Relaxed surfaces of ScMn2GaGe (I4mm)

Miller indices refer to the conventional cell with roughly a = 3.9 Å, c = 10.8 Å. A slab's termination, or an adsorbate's site, needn't be the most stable one. Unless it was free, the lattice is the bulk crystal's, which may come from another functional.

A (001) slab (2 Ga, 2 Ge, 4 Mn and 2 Sc atoms, net moment 0.6 μB), relaxed in r2SCAN with the first 5 atoms held:
10
Lattice="3.9445 0 0 0 3.9445 0 0 0 24.5872" pbc="T T F"
Mn 1.972 0 10.178
Mn 0 1.972 10.178
Ga 0 0 11.707
Sc 1.972 1.972 12.88
Ge 0 0 14.091
Sc 0 0 8.048
Ge 1.972 1.972 8.445
Mn 1.972 0 15.597
Mn 0 1.972 15.6
Ga 1.972 1.972 17.307

A (103) slab (4 Ga, 4 Ge, 8 Mn and 4 Sc atoms, net moment 0.6 μB), relaxed in r2SCAN with the first 10 atoms held:
20
Lattice="3.9445 0 0 -1.9723 8.0308 0 0 0 24.2349" pbc="T T F"
Mn 0 6.96 10.117
Ge 0 4.482 10.333
Sc 1.972 2.21 10.775
Ga 1.972 7.995 11.244
Mn 1.972 5.507 11.451
Mn 0 4.054 12.784
Ge 0 1.575 13
Sc 0 7.335 13.442
Ga 1.972 5.088 13.911
Mn 1.972 2.601 14.118
Mn 1.972 1.681 7.511
Ge 0 7.16 7.594
Ga 0 3.02 8.341
Sc 1.972 5.269 8.351
Mn 0 0.386 8.726
Mn 0 1.185 15.52
Sc 0 4.439 15.882
Ge 1.972 6.593 15.876
Mn 0 7.921 16.644
Ga 1.972 2.519 16.714

A (105) slab (6 Ga, 6 Ge, 12 Mn and 6 Sc atoms, net moment 0.3 μB), relaxed in r2SCAN with the first 13 atoms held:
30
Lattice="3.9445 0 0 -1.9723 11.2575 0 0 0 26.2397" pbc="T T F"
Ga 0 2.047 11.179
Sc 1.972 4.341 11.255
Ge 0 6.652 11.365
Mn 0 9.112 11.742
Mn 1.972 7.384 12.693
Ga 1.972 9.85 13.082
Sc 1.972 0.885 13.158
Ge 0 3.197 13.267
Mn 0 5.656 13.645
Mn 1.972 3.929 14.596
Ga 1.972 6.394 14.984
Sc 0 8.688 15.061
Ge 1.972 10.999 15.17
Ge 1.972 2.177 7.487
Sc 0 0.313 7.956
Mn 1.972 4.673 7.993
Mn 0 3.137 8.874
Ga 0 5.776 9.064
Ge 0 9.974 9.292
Sc 1.972 7.852 9.672
Mn 1.972 1.277 9.896
Mn 1.972 10.817 10.782
Mn 0 2.235 15.587
Mn 1.972 0.546 16.413
Sc 0 5.205 16.705
Ga 1.972 3.046 17.103
Ge 1.972 7.284 17.289
Mn 1.972 9.911 17.421
Mn 0 8.442 18.264
Ga 0 11.042 18.801

A (116) slab (7 Ga, 7 Ge, 14 Mn and 7 Sc atoms), relaxed in r2SCAN with the first 13 atoms held:
35
Lattice="5.5784 0 0 0 9.9751 0 0 0 25.0472" pbc="T T F"
Mn 1.395 0.924 11
Mn 4.184 0.924 11
Sc 0 5.905 10.989
Ga 0 2.927 11.524
Ge 2.789 6.564 12.005
Sc 2.789 3.565 12.508
Mn 1.395 8.56 12.518
Mn 4.184 8.56 12.518
Ga 2.789 0.587 13.042
Ge 0 4.224 13.523
Sc 0 1.225 14.026
Mn 1.395 6.22 14.037
Mn 4.184 6.22 14.037
Ge 0 3.579 7.421
Mn 1.35 5.679 7.956
Mn 4.229 5.679 7.956
Ga 0 7.879 8.114
Sc 0 0.825 8.309
Ge 2.789 1.083 8.851
Mn 1.448 3.217 9.461
Mn 4.131 3.217 9.461
Sc 2.789 8.276 9.531
Ga 2.789 5.291 9.978
Ge 0 8.834 10.424
Ga 0 8.316 14.599
Ge 2.79 1.832 15.099
Sc 2.789 8.851 15.508
Mn 1.418 3.876 15.588
Mn 4.161 3.877 15.589
Ga 2.788 6.006 16.249
Sc 5.578 6.426 16.699
Ge 5.577 9.233 16.907
Mn 1.293 1.435 17.046
Mn 4.286 1.437 17.047
Ga 0.002 3.678 17.714
